Relaxed structures from a DFT study of N2 adsorbed on bare α-Al2O3(0001)

They can include metastable forms and reference structures, such as a clean host or a free molecule. Learned potentials proposed many of the starting structures, and made any amorphous part.

A slab (Al56N2O84), relaxed in r2SCAN+rVV10 with the first 35 atoms held:
142
Lattice="12.5758 0 0 -6.2879 10.891 0 0 0 24" pbc="T T F"
Al 0.001 0 5
Al 8.085 1.556 5
Al 3.594 3.112 5
Al -0.897 4.668 5
Al 7.187 6.224 5
Al 2.696 7.78 5
Al -1.796 9.335 5
O 11.002 0.59 5.137
O 1.299 1.069 5.137
O 3.871 1.453 5.137
O 6.511 2.146 5.137
O 9.383 2.625 5.137
O -0.621 3.009 5.137
O 2.019 3.702 5.137
O 4.892 4.181 5.137
O 7.464 4.565 5.137
O -2.472 5.258 5.137
O 0.401 5.737 5.137
O 2.972 6.121 5.137
O 5.612 6.814 5.137
O -4.091 7.293 5.137
O -1.519 7.677 5.137
O 1.121 8.369 5.137
O 3.994 8.848 5.137
O 6.565 9.233 5.137
O -3.37 9.925 5.137
O -0.498 10.404 5.137
O 2.074 10.789 5.137
Al 5.391 1.038 6.002
Al 0.899 2.594 6.002
Al 8.984 4.149 6.002
Al 4.492 5.705 6.002
Al 0.001 7.261 6.002
Al -4.49 8.817 6.002
Al 3.594 10.373 6.002
Al 2.696 0.519 6.284
Al 10.78 2.074 6.284
Al 6.289 3.631 6.284
Al 1.798 5.187 6.284
Al -2.694 6.742 6.284
Al 5.39 8.299 6.284
Al 0.9 9.854 6.284
O 4.276 0.062 7.283
O 6.789 0.562 7.279
O 9.595 0.935 7.28
O -0.212 1.621 7.279
O 2.302 2.118 7.282
O 5.102 2.49 7.282
O 7.87 3.173 7.282
O 10.386 3.673 7.282
O 0.611 4.047 7.282
O 3.379 4.729 7.282
O 5.895 5.228 7.282
O 8.696 5.601 7.282
O -1.113 6.286 7.282
O 1.403 6.785 7.282
O 4.205 7.154 7.279
O 6.972 7.841 7.282
O -3.089 8.34 7.282
O -0.288 8.713 7.282
O 2.479 9.397 7.28
O 4.996 9.895 7.28
O -4.779 10.27 7.282
Al -0.003 0.003 8.174
Al 8.085 1.552 8.174
Al 3.594 3.112 8.177
Al -0.897 4.668 8.177
Al 7.187 6.224 8.177
Al 2.7 7.782 8.175
Al -1.796 9.336 8.177
Al 5.391 1.038 8.581
Al 0.9 2.594 8.581
Al 8.983 4.147 8.581
Al 4.492 5.705 8.581
Al 0.003 7.262 8.581
Al -4.492 8.818 8.581
Al 3.594 10.373 8.599
O 8.363 0.11 9.465
O 11.186 0.483 9.465
O 1.115 0.98 9.482
O 3.883 1.66 9.48
O 6.68 2.032 9.481
O 9.199 2.533 9.479
O -0.607 3.215 9.482
O 2.192 3.588 9.48
O 4.707 4.089 9.48
O 7.477 4.771 9.48
O -2.3 5.143 9.48
O 0.216 5.646 9.48
O 2.987 6.325 9.482
O 5.783 6.699 9.482
O 8.3 7.202 9.48
O -1.505 7.883 9.48
O 1.294 8.256 9.479
O 3.809 8.743 9.465
O 6.577 9.439 9.479
O -3.199 9.811 9.48
O -0.682 10.314 9.482
Al 2.693 0.519 10.477
Al 10.777 2.064 10.475
Al 6.29 3.628 10.477
Al 1.799 5.189 10.477
Al -2.694 6.743 10.477
Al 5.382 8.307 10.475
Al 0.911 9.857 10.475
Al 8.092 1.548 10.754
Al 3.594 3.112 10.759
Al -0.898 4.665 10.759
Al 7.185 6.227 10.759
Al 2.7 7.791 10.755
Al -1.792 9.337 10.759
Al 6.277 10.89 10.754
O 6.971 0.447 11.631
O 9.609 1.126 11.612
O -0.403 1.521 11.631
O 2.475 2.003 11.624
O 5.114 2.697 11.624
O 7.688 3.074 11.622
O -2.018 3.554 11.623
O 0.623 4.254 11.623
O 3.193 4.636 11.624
O 6.068 5.115 11.623
O 8.706 5.81 11.622
O -1.298 6.191 11.622
O 1.581 6.676 11.622
O 4.214 7.369 11.631
O 6.783 7.751 11.624
O -2.914 8.228 11.622
O -0.271 8.922 11.624
O 2.307 9.314 11.614
O 5.154 9.788 11.614
O -4.774 10.477 11.622
O -2.197 10.86 11.623
Al 5.393 1.037 11.736
Al 0.898 2.592 11.736
Al 8.983 4.149 11.736
Al 4.492 5.707 11.736
Al 0.002 7.261 11.736
Al -4.491 8.818 11.736
Al 3.594 10.373 11.935
N 3.591 10.396 14.052
N 3.586 10.421 15.142

A slab (Al56N2O84), relaxed in r2SCAN+rVV10 with the first 35 atoms held:
142
Lattice="12.5758 0 0 -6.2879 10.891 0 0 0 24" pbc="T T F"
Al 0.001 0 5
Al 8.085 1.556 5
Al 3.594 3.112 5
Al -0.897 4.668 5
Al 7.187 6.224 5
Al 2.696 7.78 5
Al -1.796 9.335 5
O 11.002 0.59 5.137
O 1.299 1.069 5.137
O 3.871 1.453 5.137
O 6.511 2.146 5.137
O 9.383 2.625 5.137
O -0.621 3.009 5.137
O 2.019 3.702 5.137
O 4.892 4.181 5.137
O 7.464 4.565 5.137
O -2.472 5.258 5.137
O 0.401 5.737 5.137
O 2.972 6.121 5.137
O 5.612 6.814 5.137
O -4.091 7.293 5.137
O -1.519 7.677 5.137
O 1.121 8.369 5.137
O 3.994 8.848 5.137
O 6.565 9.233 5.137
O -3.37 9.925 5.137
O -0.498 10.404 5.137
O 2.074 10.789 5.137
Al 5.391 1.038 6.002
Al 0.899 2.594 6.002
Al 8.984 4.149 6.002
Al 4.492 5.705 6.002
Al 0.001 7.261 6.002
Al -4.49 8.817 6.002
Al 3.594 10.373 6.002
Al 2.695 0.52 6.284
Al 10.781 2.075 6.284
Al 6.289 3.631 6.284
Al 1.797 5.186 6.284
Al -2.694 6.742 6.284
Al 5.391 8.299 6.284
Al 0.899 9.854 6.283
O 4.277 0.062 7.282
O 6.792 0.561 7.282
O 9.593 0.934 7.282
O -0.215 1.618 7.28
O 2.301 2.116 7.28
O 5.102 2.491 7.282
O 7.869 3.174 7.283
O 10.382 3.674 7.279
O 0.612 4.047 7.28
O 3.381 4.732 7.279
O 5.895 5.229 7.282
O 8.695 5.602 7.282
O -1.113 6.285 7.282
O 1.403 6.785 7.282
O 4.205 7.158 7.283
O 6.972 7.841 7.282
O -3.088 8.339 7.283
O -0.287 8.713 7.282
O 2.481 9.397 7.282
O 4.996 9.896 7.282
O -4.777 10.266 7.279
Al 0.005 0.002 8.174
Al 8.085 1.557 8.177
Al 3.591 3.115 8.174
Al -0.898 4.664 8.174
Al 7.187 6.224 8.177
Al 2.696 7.78 8.177
Al -1.796 9.335 8.177
Al 5.389 1.039 8.581
Al 0.899 2.594 8.598
Al 8.983 4.15 8.581
Al 4.493 5.705 8.581
Al 0.001 7.259 8.581
Al -4.491 8.817 8.581
Al 3.596 10.374 8.581
O 8.376 0.104 9.48
O 11.175 0.477 9.479
O 1.114 0.964 9.465
O 3.883 1.66 9.479
O 6.682 2.031 9.48
O 9.199 2.535 9.482
O -0.62 3.222 9.465
O 2.203 3.595 9.465
O 4.709 4.092 9.481
O 7.476 4.771 9.48
O -2.303 5.144 9.481
O 0.216 5.644 9.479
O 2.986 6.326 9.482
O 5.785 6.7 9.48
O 8.301 7.201 9.48
O -1.505 7.883 9.48
O 1.293 8.254 9.48
O 3.809 8.758 9.48
O 6.58 9.437 9.481
O -3.2 9.811 9.482
O -0.683 10.313 9.48
Al 2.687 0.528 10.475
Al 10.792 2.078 10.475
Al 6.286 3.631 10.477
Al 1.794 5.175 10.475
Al -2.692 6.74 10.477
Al 5.392 8.301 10.477
Al 0.899 9.854 10.477
Al 0.005 0.011 10.754
Al 8.089 1.557 10.759
Al 3.583 3.111 10.754
Al -0.89 4.659 10.754
Al 7.187 6.224 10.759
Al 2.695 7.776 10.759
Al -1.798 9.338 10.759
O 6.967 0.449 11.622
O 9.61 1.143 11.623
O -0.388 1.535 11.613
O 2.46 2.009 11.614
O 5.107 2.698 11.622
O 7.684 3.08 11.623
O -2.012 3.559 11.631
O 0.626 4.238 11.613
O 3.191 4.633 11.631
O 6.068 5.115 11.624
O 8.707 5.809 11.624
O -1.295 6.186 11.622
O 1.575 6.666 11.623
O 4.216 7.365 11.623
O 6.787 7.748 11.624
O -2.915 8.226 11.623
O -0.277 8.921 11.622
O 2.295 9.302 11.622
O 5.174 9.788 11.622
O -4.769 10.481 11.631
O -2.2 10.863 11.623
Al 5.391 1.039 11.736
Al 8.986 4.149 11.736
Al 4.491 5.704 11.736
Al 0 7.26 11.736
Al -4.491 8.819 11.736
Al 3.595 10.373 11.736
Al 0.899 2.594 11.935
N 0.895 2.605 14.052
N 0.89 2.617 15.143

A slab (Al56N2O84), relaxed in r2SCAN+rVV10 with the first 35 atoms held:
142
Lattice="12.5758 0 0 -6.2879 10.891 0 0 0 24" pbc="T T F"
Al 0.001 0 5
Al 8.085 1.556 5
Al 3.594 3.112 5
Al -0.897 4.668 5
Al 7.187 6.224 5
Al 2.696 7.78 5
Al -1.796 9.335 5
O 11.002 0.59 5.137
O 1.299 1.069 5.137
O 3.871 1.453 5.137
O 6.511 2.146 5.137
O 9.383 2.625 5.137
O -0.621 3.009 5.137
O 2.019 3.702 5.137
O 4.892 4.181 5.137
O 7.464 4.565 5.137
O -2.472 5.258 5.137
O 0.401 5.737 5.137
O 2.972 6.121 5.137
O 5.612 6.814 5.137
O -4.091 7.293 5.137
O -1.519 7.677 5.137
O 1.121 8.369 5.137
O 3.994 8.848 5.137
O 6.565 9.233 5.137
O -3.37 9.925 5.137
O -0.498 10.404 5.137
O 2.074 10.789 5.137
Al 5.391 1.038 6.002
Al 0.899 2.594 6.002
Al 8.984 4.149 6.002
Al 4.492 5.705 6.002
Al 0.001 7.261 6.002
Al -4.49 8.817 6.002
Al 3.594 10.373 6.002
Al 2.696 0.519 6.284
Al 10.78 2.076 6.284
Al 6.29 3.631 6.284
Al 1.797 5.187 6.284
Al -2.694 6.741 6.284
Al 5.391 8.298 6.284
Al 0.899 9.854 6.283
O 4.277 0.062 7.283
O 6.793 0.561 7.282
O 9.595 0.93 7.279
O -0.214 1.617 7.282
O 2.301 2.117 7.282
O 5.102 2.49 7.282
O 7.869 3.174 7.28
O 10.386 3.672 7.28
O 0.611 4.046 7.282
O 3.378 4.729 7.283
O 5.89 5.23 7.279
O 8.696 5.603 7.28
O -1.11 6.288 7.279
O 1.403 6.785 7.282
O 4.204 7.158 7.282
O 6.972 7.841 7.282
O -3.088 8.341 7.282
O -0.287 8.714 7.283
O 2.48 9.396 7.282
O 4.996 9.895 7.283
O -4.778 10.269 7.282
Al 0.001 0 8.177
Al 8.089 1.558 8.175
Al 3.594 3.112 8.177
Al -0.901 4.671 8.174
Al 7.187 6.22 8.174
Al 2.696 7.78 8.177
Al -1.795 9.336 8.177
Al 5.393 1.039 8.581
Al 0.897 2.595 8.581
Al 8.984 4.149 8.598
Al 4.492 5.706 8.581
Al 0.001 7.261 8.581
Al -4.49 8.815 8.581
Al 3.594 10.373 8.581
O 8.377 0.102 9.482
O 11.173 0.476 9.482
O 1.114 0.978 9.48
O 3.885 1.66 9.48
O 6.683 2.033 9.479
O 9.199 2.52 9.465
O -0.609 3.215 9.479
O 2.191 3.587 9.48
O 4.708 4.091 9.482
O 7.465 4.778 9.465
O -2.288 5.151 9.465
O 0.217 5.648 9.482
O 2.985 6.327 9.48
O 5.782 6.699 9.481
O 8.301 7.2 9.479
O -1.505 7.882 9.482
O 1.293 8.256 9.48
O 3.809 8.757 9.48
O 6.579 9.439 9.48
O -3.199 9.81 9.48
O -0.682 10.313 9.48
Al 2.696 0.519 10.476
Al 10.772 2.083 10.475
Al 6.301 3.634 10.475
Al 1.795 5.187 10.477
Al -2.697 6.731 10.475
Al 5.392 8.296 10.477
Al 0.901 9.857 10.477
Al -0.001 0.003 10.759
Al 8.09 1.567 10.755
Al 3.598 3.113 10.759
Al -0.908 4.667 10.754
Al 7.194 6.215 10.754
Al 2.696 7.78 10.759
Al -1.796 9.332 10.759
O 6.97 0.453 11.622
O 9.604 1.146 11.631
O -0.403 1.528 11.623
O 2.476 2.004 11.622
O 5.119 2.699 11.624
O 7.697 3.091 11.614
O -2.031 3.564 11.613
O 0.616 4.254 11.622
O 3.193 4.636 11.623
O 6.072 5.115 11.631
O 8.71 5.793 11.613
O -1.301 6.188 11.631
O 1.577 6.671 11.624
O 4.216 7.365 11.624
O 6.789 7.742 11.622
O -2.916 8.222 11.624
O -0.275 8.921 11.623
O 2.295 9.304 11.624
O 5.17 9.782 11.623
O -4.768 10.477 11.622
O -2.196 10.858 11.622
Al 5.392 1.038 11.736
Al 0.899 2.595 11.736
Al 4.494 5.705 11.736
Al 0 7.26 11.736
Al -4.491 8.816 11.736
Al 3.594 10.375 11.736
Al 8.984 4.149 11.935
N 8.999 4.154 14.052
N 9.015 4.159 15.142
